Relaxed structures from a DFT study of the reaction O-SiMe(OMe)2* + H2O → O-SiMe(OH)(OMe)* + MeOH (co-reactant's ligand exchange; following O-H* + SiMe(OMe)3 → O-SiMe(OMe)2* + MeOH; the grafted Si is bonded to one O of the surface) on amorphous SiO2 with 4.1 OH per nm²

They can include metastable forms and reference structures, such as a clean host or a free molecule. Learned potentials proposed many of the starting structures, and made any amorphous part.

A slab (C3H22O63Si30), relaxed in r2SCAN+rVV10 with the first 34 atoms held:
118
Lattice="12.0481 0 0 -0.1842 12.0409 0 0 0 27.5" pbc="T T F"
H 6.495 8.504 6
H 1.397 2.37 6.221
H 5.891 4.253 6.189
H 11.44 11.547 6.236
O 0.269 11.59 6.618
O 0.771 2.226 6.933
O 8.161 3.645 7.092
H 10.634 4.226 7.212
Si 6.606 3.958 7.436
Si 6.571 8.685 7.449
Si 0.771 0.764 7.654
O 7.192 10.182 7.744
H 2.94 4.14 7.884
Si 9.444 3.98 8.027
O 5.941 2.668 8.148
O 7.549 7.546 8.092
O 5.076 8.57 8.086
O 2.237 0.405 8.21
O 6.488 5.182 8.481
O 9.145 0.083 8.704
O 11.695 0.874 8.784
O 9.067 5.368 8.81
O 3.884 10.753 8.875
O 9.703 2.679 8.951
Si 7.654 6.183 8.968
Si 7.948 10.878 9
Si 3.326 0.06 9.346
Si 10.2 1.178 9.301
Si 4.285 9.267 9.312
O 8.806 9.659 9.647
O 2.968 8.441 9.835
O 6.863 11.426 10.101
O 5.329 9.28 10.562
O 2.308 11.819 10.685
Si 3.015 4.295 9.33
O 3.009 5.89 9.471
O 4.469 1.165 9.66
Si 5.367 2.513 9.671
O 4.383 3.745 9.989
O 1.802 3.59 10.147
O 7.319 6.413 10.539
Si 2.847 7.024 10.578
O 6.522 2.618 10.819
O 10.349 1.092 10.9
Si 9.2 9.467 11.21
O 1.4 6.795 11.282
O 11.719 3.281 11.543
O 10.695 9.972 11.48
O 4.125 7.038 11.589
Si 1.285 3.314 11.657
O 9.005 7.951 11.704
Si 7.112 11.478 11.715
O 9.036 3.178 11.77
Si 10.445 2.36 11.911
Si 4.959 8.41 11.915
O 7.966 0.854 12.043
Si 7.609 2.424 12.014
Si 7.656 7.087 11.964
Si 1.996 0.287 12.129
O 8.187 10.353 12.092
O 1.936 1.921 12.216
O 0.322 11.785 12.333
O 6.403 7.995 12.491
O 1.685 4.573 12.635
Si 1.169 6.122 12.743
Si 11.434 10.566 12.784
O 5.878 11.313 12.753
O 3.971 9.273 12.855
O 7.95 6.072 13.185
O 0.246 9.315 13.347
O 2.73 11.632 13.271
O 10.719 1.82 13.396
O 11.71 6.133 13.359
O 7.148 2.749 13.532
O 1.961 7.161 13.725
O 10.39 11.213 13.853
Si 3.358 10.294 13.953
Si 1.174 8.452 14.364
Si 5.959 11.275 14.409
Si 10.33 0.67 14.467
Si 8.246 6.501 14.736
H 1.917 2.481 14.817
O 9.721 7.232 14.769
O 8.795 0.958 14.861
Si 7.424 1.854 14.889
Si 11.202 6.588 14.856
O 2.283 9.496 14.884
O 7.065 10.207 14.882
O 4.532 10.745 14.939
O 6.277 0.723 14.99
H 6.992 8.371 15.06
H 7.915 10.371 15.347
H 2.118 4.146 15.39
O 7.137 7.461 15.377
O 0.145 7.768 15.423
O 11.309 0.83 15.729
C 1.844 3.135 15.688
O 8.363 5.167 15.661
H 9.748 9.297 15.71
H 11.709 4.564 15.938
H 9.286 5.003 15.934
O 11.086 5.332 15.861
H 7.563 3.734 16.046
O 7.347 2.789 16.182
O 0.5 3.166 16.191
O 9.336 9.988 16.248
H 2.528 2.793 16.466
H 2.523 0.199 16.58
H 0.862 11.249 16.666
Si 11.868 1.824 16.895
H 9.042 9.526 17.04
C 1.511 11.927 17.224
H 9.728 2.898 17.43
O 0.97 1.016 17.7
C 10.53 2.419 17.996
H 1.921 11.401 18.085
H 10.083 1.578 18.53
H 10.908 3.13 18.732

A slab (C2H18O62Si30), relaxed in r2SCAN+rVV10 with the first 34 atoms held:
112
Lattice="12.0481 0 0 -0.1842 12.0409 0 0 0 27.5" pbc="T T F"
H 6.495 8.504 6
H 1.397 2.37 6.221
H 5.891 4.253 6.189
H 11.44 11.547 6.235
O 0.269 11.591 6.618
O 0.771 2.226 6.933
O 8.161 3.645 7.092
H 10.633 4.226 7.212
Si 6.606 3.958 7.436
Si 6.571 8.685 7.449
Si 0.771 0.764 7.654
O 7.192 10.182 7.743
H 2.94 4.14 7.884
Si 9.444 3.98 8.027
O 5.941 2.668 8.148
O 7.549 7.546 8.092
O 5.076 8.57 8.086
O 2.237 0.405 8.21
O 6.488 5.182 8.481
O 9.145 0.083 8.704
O 11.695 0.874 8.784
O 9.067 5.368 8.81
O 3.884 10.753 8.875
O 9.703 2.679 8.951
Si 7.654 6.183 8.968
Si 7.948 10.878 9
Si 3.326 0.06 9.347
Si 10.2 1.178 9.301
Si 4.285 9.267 9.312
O 8.806 9.659 9.647
O 2.968 8.441 9.835
O 6.863 11.426 10.101
O 5.329 9.28 10.562
O 2.308 11.819 10.685
Si 3.011 4.297 9.331
O 3.004 5.892 9.466
O 4.471 1.166 9.663
Si 5.364 2.518 9.668
O 4.382 3.749 9.987
O 1.806 3.591 10.159
O 7.319 6.418 10.536
Si 2.848 7.023 10.579
O 6.529 2.636 10.808
O 10.355 1.094 10.901
Si 9.199 9.469 11.214
O 1.41 6.787 11.295
O 10.691 9.982 11.484
O 11.734 3.273 11.566
O 4.134 7.033 11.581
Si 1.301 3.312 11.675
O 8.998 7.957 11.711
Si 7.113 11.493 11.705
O 9.051 3.182 11.781
Si 10.456 2.356 11.919
Si 4.964 8.404 11.913
O 7.97 0.869 12.015
Si 7.615 2.44 11.999
Si 7.655 7.079 11.967
Si 2.011 0.282 12.139
O 8.189 10.367 12.104
O 1.954 1.916 12.226
O 0.334 11.785 12.358
O 6.41 8.001 12.489
O 1.7 4.569 12.654
O 5.877 11.342 12.739
Si 1.181 6.119 12.763
Si 11.455 10.549 12.787
O 3.976 9.268 12.851
O 7.935 6.043 13.168
O 0.287 9.3 13.307
O 2.76 11.629 13.273
O 10.724 1.797 13.404
O 11.722 6.137 13.368
O 7.138 2.749 13.518
O 1.981 7.158 13.737
O 10.406 11.177 13.875
Si 3.37 10.281 13.959
Si 1.185 8.45 14.365
Si 5.952 11.289 14.392
Si 10.313 0.641 14.455
H 8.009 10.414 14.548
Si 8.251 6.462 14.725
O 9.7 7.216 14.723
O 8.743 0.863 14.759
Si 7.42 1.824 14.845
Si 11.19 6.615 14.856
O 2.288 9.501 14.887
O 7.117 10.263 14.88
O 4.565 10.699 14.943
O 6.229 0.744 14.974
H 1.701 1.998 15.097
H 7.022 8.321 15.146
H 2.11 3.708 15.311
O 7.108 7.382 15.367
O 0.137 7.795 15.41
O 8.388 5.109 15.621
O 11.175 0.813 15.8
C 1.703 2.829 15.807
O 11.085 5.385 15.883
H 7.655 3.705 15.996
H 11.686 4.609 15.971
H 9.299 4.974 15.956
O 7.499 2.741 16.16
O 0.373 3.134 16.234
H 2.335 2.577 16.661
Si 11.429 1.994 16.912
H 9.188 2.569 16.99
O 10.088 2.835 17.234
H 1.092 0.72 18.13
C 0.163 1.233 18.387
H 11.542 0.496 18.835
H 0.384 1.989 19.142

A slab (C2H18O62Si30), relaxed in r2SCAN+rVV10 with the first 34 atoms held:
112
Lattice="12.0481 0 0 -0.1842 12.0409 0 0 0 27.5" pbc="T T F"
H 6.495 8.504 6
H 1.397 2.37 6.221
H 5.891 4.253 6.189
H 11.44 11.547 6.235
O 0.269 11.591 6.618
O 0.771 2.226 6.933
O 8.161 3.645 7.092
H 10.633 4.226 7.212
Si 6.606 3.958 7.436
Si 6.571 8.685 7.449
Si 0.771 0.764 7.654
O 7.192 10.182 7.743
H 2.94 4.14 7.884
Si 9.444 3.98 8.027
O 5.941 2.668 8.148
O 7.549 7.546 8.092
O 5.076 8.57 8.086
O 2.237 0.405 8.21
O 6.488 5.182 8.481
O 9.145 0.083 8.704
O 11.695 0.874 8.784
O 9.067 5.368 8.81
O 3.884 10.753 8.875
O 9.703 2.679 8.951
Si 7.654 6.183 8.968
Si 7.948 10.878 9
Si 3.326 0.06 9.347
Si 10.2 1.178 9.301
Si 4.285 9.267 9.312
O 8.806 9.659 9.647
O 2.968 8.441 9.835
O 6.863 11.426 10.101
O 5.329 9.28 10.562
O 2.308 11.819 10.685
Si 3.03 4.306 9.327
O 3.033 5.901 9.448
O 4.468 1.167 9.66
Si 5.369 2.513 9.67
O 4.394 3.751 9.988
O 1.823 3.616 10.167
O 7.324 6.417 10.536
Si 2.861 7.018 10.573
O 6.526 2.614 10.814
O 10.351 1.093 10.899
Si 9.203 9.475 11.216
O 1.424 6.744 11.282
O 11.729 3.279 11.521
O 10.684 10.008 11.509
O 4.143 7.028 11.577
Si 1.294 3.311 11.663
O 9.011 7.959 11.705
Si 7.114 11.492 11.705
O 9.038 3.188 11.755
Si 10.447 2.373 11.894
Si 4.97 8.401 11.913
O 7.976 0.861 12.038
Si 7.613 2.433 12.009
Si 7.666 7.082 11.964
Si 2.018 0.278 12.147
O 8.182 10.36 12.103
O 1.944 1.919 12.232
O 0.342 11.789 12.383
O 6.419 8.001 12.485
O 1.66 4.545 12.694
O 5.873 11.33 12.729
Si 1.17 6.118 12.763
Si 11.431 10.581 12.823
O 3.981 9.252 12.856
O 7.949 6.052 13.169
O 2.794 11.62 13.25
O 10.725 1.846 13.382
O 11.707 6.146 13.36
O 0.237 9.32 13.363
O 7.147 2.758 13.523
O 1.961 7.174 13.72
O 10.378 11.241 13.892
Si 3.381 10.275 13.958
Si 1.172 8.459 14.378
Si 5.972 11.279 14.379
Si 10.331 0.721 14.472
H 8.042 10.424 14.54
H 1.073 3.284 14.648
Si 8.243 6.471 14.729
O 9.696 7.225 14.745
O 8.785 0.972 14.843
Si 7.408 1.865 14.885
Si 11.181 6.616 14.855
O 2.294 9.498 14.882
O 7.147 10.262 14.861
O 4.588 10.682 14.937
O 6.26 0.729 14.957
H 3.565 1.735 15.083
H 7.026 8.335 15.141
O 7.097 7.394 15.361
O 0.145 7.77 15.427
O 0.637 3.251 15.506
O 8.378 5.12 15.627
O 1.824 0.89 15.828
O 11.278 0.94 15.751
H 11.72 4.589 15.753
O 11.089 5.341 15.848
H 9.3 4.973 15.913
C 3.158 1.372 16.029
H 7.565 3.721 16.067
O 7.298 2.785 16.181
Si 0.532 1.772 16.263
H 3.775 0.548 16.38
H 3.196 2.182 16.764
C 0.363 2.124 18.055
H 11.564 2.788 18.236
H 1.255 2.607 18.459
H 0.191 1.201 18.61

A slab (C2H18O62Si30), relaxed in r2SCAN+rVV10 with the first 34 atoms held:
112
Lattice="12.0481 0 0 -0.1842 12.0409 0 0 0 27.5" pbc="T T F"
H 6.495 8.504 6
H 1.397 2.37 6.221
H 5.891 4.253 6.189
H 11.44 11.547 6.235
O 0.269 11.591 6.618
O 0.771 2.226 6.933
O 8.161 3.645 7.092
H 10.633 4.226 7.212
Si 6.606 3.958 7.436
Si 6.571 8.685 7.449
Si 0.771 0.764 7.654
O 7.192 10.182 7.743
H 2.94 4.14 7.884
Si 9.444 3.98 8.027
O 5.941 2.668 8.148
O 7.549 7.546 8.092
O 5.076 8.57 8.086
O 2.237 0.405 8.21
O 6.488 5.182 8.481
O 9.145 0.083 8.704
O 11.695 0.874 8.784
O 9.067 5.368 8.81
O 3.884 10.753 8.875
O 9.703 2.679 8.951
Si 7.654 6.183 8.968
Si 7.948 10.878 9
Si 3.326 0.06 9.347
Si 10.2 1.178 9.301
Si 4.285 9.267 9.312
O 8.806 9.659 9.647
O 2.968 8.441 9.835
O 6.863 11.426 10.101
O 5.329 9.28 10.562
O 2.308 11.819 10.685
Si 3.03 4.302 9.328
O 3.032 5.897 9.453
O 4.468 1.166 9.661
Si 5.371 2.512 9.671
O 4.395 3.749 9.988
O 1.824 3.605 10.164
O 7.32 6.417 10.536
Si 2.859 7.018 10.573
O 6.527 2.611 10.818
O 10.351 1.092 10.899
Si 9.197 9.469 11.214
O 1.419 6.754 11.277
O 11.726 3.282 11.521
O 10.684 9.992 11.497
O 4.137 7.032 11.581
Si 1.291 3.314 11.662
O 9.004 7.954 11.707
Si 7.111 11.491 11.706
O 9.04 3.185 11.758
Si 10.448 2.37 11.897
Si 4.966 8.404 11.914
O 7.976 0.858 12.043
Si 7.615 2.431 12.015
Si 7.658 7.079 11.966
Si 2.006 0.278 12.14
O 8.179 10.356 12.102
O 1.932 1.918 12.236
O 0.33 11.785 12.369
O 6.413 8 12.488
O 1.667 4.552 12.68
O 5.868 11.331 12.728
Si 1.171 6.12 12.755
Si 11.425 10.57 12.809
O 3.975 9.265 12.851
O 7.942 6.048 13.17
O 11.707 6.15 13.346
O 2.76 11.628 13.272
O 10.731 1.837 13.382
O 0.242 9.321 13.356
O 7.158 2.758 13.531
O 1.964 7.175 13.715
O 10.365 11.226 13.869
Si 3.374 10.279 13.96
Si 1.171 8.455 14.372
Si 5.965 11.283 14.381
Si 10.341 0.704 14.466
H 8.022 10.398 14.51
Si 8.244 6.466 14.73
O 9.698 7.215 14.742
H 1.124 3.126 14.765
Si 11.184 6.608 14.845
O 8.802 0.974 14.856
Si 7.421 1.863 14.891
O 2.287 9.5 14.884
O 7.133 10.254 14.857
O 4.573 10.701 14.937
O 6.271 0.73 14.958
H 7.024 8.33 15.148
O 7.1 7.389 15.365
O 0.143 7.767 15.419
O 0.61 3.182 15.576
O 8.382 5.116 15.628
H 2.462 0.741 15.747
O 11.324 0.863 15.722
H 11.736 4.574 15.743
O 11.102 5.325 15.826
H 9.308 4.96 15.898
H 7.573 3.718 16.075
O 7.327 2.777 16.193
Si 0.381 1.802 16.482
C 1.96 0.899 16.705
H 1.609 11.963 17.16
H 2.64 1.464 17.344
H 9.782 2.269 17.458
O 11.829 2.287 17.897
H 10.447 3.822 18.03
C 10.498 2.737 18.138
H 10.232 2.472 19.16

A slab (C2H18O62Si30), relaxed in r2SCAN+rVV10 with the first 34 atoms held:
112
Lattice="12.0481 0 0 -0.1842 12.0409 0 0 0 27.5" pbc="T T F"
H 6.495 8.504 6
H 1.397 2.37 6.221
H 5.891 4.253 6.189
H 11.44 11.547 6.236
O 0.269 11.59 6.618
O 0.771 2.226 6.933
O 8.161 3.645 7.092
H 10.634 4.226 7.212
Si 6.606 3.958 7.436
Si 6.571 8.685 7.449
Si 0.771 0.764 7.654
O 7.192 10.182 7.744
H 2.94 4.14 7.884
Si 9.444 3.98 8.027
O 5.941 2.668 8.148
O 7.549 7.546 8.092
O 5.076 8.57 8.086
O 2.237 0.405 8.21
O 6.488 5.182 8.481
O 9.145 0.083 8.704
O 11.695 0.874 8.784
O 9.067 5.368 8.81
O 3.884 10.753 8.875
O 9.703 2.679 8.951
Si 7.654 6.183 8.968
Si 7.948 10.878 9
Si 3.326 0.06 9.346
Si 10.2 1.178 9.301
Si 4.285 9.267 9.312
O 8.806 9.659 9.647
O 2.968 8.441 9.835
O 6.863 11.426 10.101
O 5.329 9.28 10.562
O 2.308 11.819 10.685
Si 3.011 4.297 9.332
O 3.006 5.892 9.466
O 4.471 1.165 9.663
Si 5.364 2.518 9.669
O 4.381 3.748 9.988
O 1.805 3.592 10.16
O 7.32 6.418 10.535
Si 2.85 7.022 10.579
O 6.528 2.635 10.809
O 10.355 1.094 10.9
Si 9.199 9.469 11.213
O 1.411 6.786 11.293
O 10.692 9.982 11.48
O 11.733 3.272 11.568
O 4.135 7.033 11.581
Si 1.301 3.312 11.676
O 8.999 7.958 11.712
Si 7.113 11.492 11.705
O 9.051 3.182 11.781
Si 10.456 2.355 11.92
Si 4.964 8.403 11.913
O 7.97 0.868 12.016
Si 7.615 2.439 11.999
Si 7.656 7.078 11.967
Si 2.011 0.283 12.139
O 8.19 10.367 12.103
O 1.955 1.917 12.227
O 0.334 11.786 12.357
O 6.411 8 12.49
O 1.699 4.569 12.654
O 5.878 11.339 12.739
Si 1.181 6.12 12.761
Si 11.455 10.548 12.785
O 3.977 9.268 12.852
O 7.936 6.042 13.167
O 0.289 9.301 13.304
O 2.76 11.629 13.273
O 10.72 1.795 13.404
O 11.721 6.141 13.363
O 7.14 2.749 13.519
O 1.98 7.158 13.736
O 10.404 11.174 13.872
Si 3.37 10.281 13.958
Si 1.185 8.451 14.363
Si 5.952 11.287 14.392
Si 10.313 0.638 14.454
H 8.009 10.412 14.548
Si 8.253 6.458 14.725
O 9.7 7.215 14.724
O 8.743 0.859 14.761
Si 7.422 1.822 14.845
Si 11.191 6.617 14.854
O 2.289 9.501 14.886
O 7.117 10.261 14.882
O 4.565 10.699 14.943
O 6.229 0.743 14.973
H 7.021 8.314 15.147
H 2.086 3.607 15.177
H 1.784 1.867 15.312
O 7.108 7.375 15.369
O 0.137 7.798 15.408
O 8.391 5.104 15.619
O 11.178 0.805 15.798
C 1.73 2.821 15.842
O 11.092 5.384 15.879
H 7.657 3.702 15.996
H 11.695 4.61 15.959
H 9.303 4.968 15.954
O 7.498 2.739 16.161
O 0.381 3.125 16.211
H 2.369 2.781 16.726
Si 11.435 1.993 16.9
H 9.193 2.565 16.987
O 10.096 2.84 17.214
H 1.107 0.738 18.122
C 0.173 1.242 18.379
H 11.559 0.501 18.83
H 0.39 2.002 19.131

A slab (C2H18O62Si30), relaxed in r2SCAN+rVV10 with the first 34 atoms held:
112
Lattice="12.0481 0 0 -0.1842 12.0409 0 0 0 27.5" pbc="T T F"
H 6.495 8.504 6
H 1.397 2.37 6.221
H 5.891 4.253 6.189
H 11.44 11.547 6.235
O 0.269 11.591 6.618
O 0.771 2.226 6.933
O 8.161 3.645 7.092
H 10.633 4.226 7.212
Si 6.606 3.958 7.436
Si 6.571 8.685 7.449
Si 0.771 0.764 7.654
O 7.192 10.182 7.743
H 2.94 4.14 7.884
Si 9.444 3.98 8.027
O 5.941 2.668 8.148
O 7.549 7.546 8.092
O 5.076 8.57 8.086
O 2.237 0.405 8.21
O 6.488 5.182 8.481
O 9.145 0.083 8.704
O 11.695 0.874 8.784
O 9.067 5.368 8.81
O 3.884 10.753 8.875
O 9.703 2.679 8.951
Si 7.654 6.183 8.968
Si 7.948 10.878 9
Si 3.326 0.06 9.347
Si 10.2 1.178 9.301
Si 4.285 9.267 9.312
O 8.806 9.659 9.647
O 2.968 8.441 9.835
O 6.863 11.426 10.101
O 5.329 9.28 10.562
O 2.308 11.819 10.685
Si 3.003 4.303 9.337
O 2.989 5.897 9.493
O 4.472 1.167 9.665
Si 5.362 2.523 9.669
O 4.379 3.754 9.983
O 1.802 3.595 10.167
O 7.334 6.412 10.543
Si 2.834 7.032 10.603
O 6.526 2.652 10.813
O 10.371 1.095 10.896
Si 9.207 9.471 11.209
O 1.409 6.802 11.343
O 10.714 9.964 11.43
O 11.747 3.274 11.594
O 4.124 7.052 11.603
Si 1.314 3.325 11.693
O 9.006 7.962 11.727
Si 7.13 11.504 11.705
O 9.074 3.196 11.754
Si 10.469 2.353 11.917
Si 4.965 8.416 11.918
O 8.001 0.88 11.97
Si 7.642 2.447 11.974
Si 7.66 7.087 11.97
Si 2.013 0.302 12.13
O 8.202 10.376 12.099
O 1.979 1.93 12.226
O 0.327 11.817 12.318
O 6.417 8.013 12.478
O 1.719 4.578 12.666
Si 11.506 10.528 12.715
Si 1.181 6.117 12.813
O 5.904 11.403 12.764
O 4.013 9.299 12.874
O 7.916 6.072 13.202
O 0.406 9.315 13.185
O 2.752 11.645 13.266
O 10.696 1.765 13.397
O 11.725 6.133 13.427
O 7.218 2.733 13.517
O 1.985 7.155 13.789
O 10.45 11.097 13.824
Si 3.375 10.312 13.962
Si 1.197 8.483 14.341
Si 10.355 0.553 14.405
Si 5.946 11.367 14.416
O 8.767 0.706 14.702
Si 8.162 6.559 14.747
Si 7.547 1.794 14.821
O 9.698 7.027 14.849
H 8.012 10.655 14.791
H 2.774 3.044 14.917
Si 11.252 6.606 14.949
O 2.301 9.527 14.89
O 7.109 10.347 14.929
O 4.553 10.785 14.948
O 6.272 0.817 15.021
H 7.144 8.613 15.086
O 7.146 7.663 15.302
H 2.443 1.366 15.383
O 0.07 7.94 15.357
C 2.288 2.413 15.661
O 0.906 2.75 15.679
O 11.219 0.703 15.75
O 7.857 5.29 15.753
H 7.82 3.708 15.907
O 7.876 2.735 16.083
O 11.56 5.539 16.086
H 11.128 4.67 16.199
H 7.367 5.599 16.522
Si 11.814 2.003 16.559
H 2.748 2.593 16.636
H 9.678 2.857 16.6
O 10.614 3.118 16.656
H 1.194 0.713 18.081
C 0.381 1.433 18.195
H 11.634 0.946 18.762
H 0.752 2.274 18.784
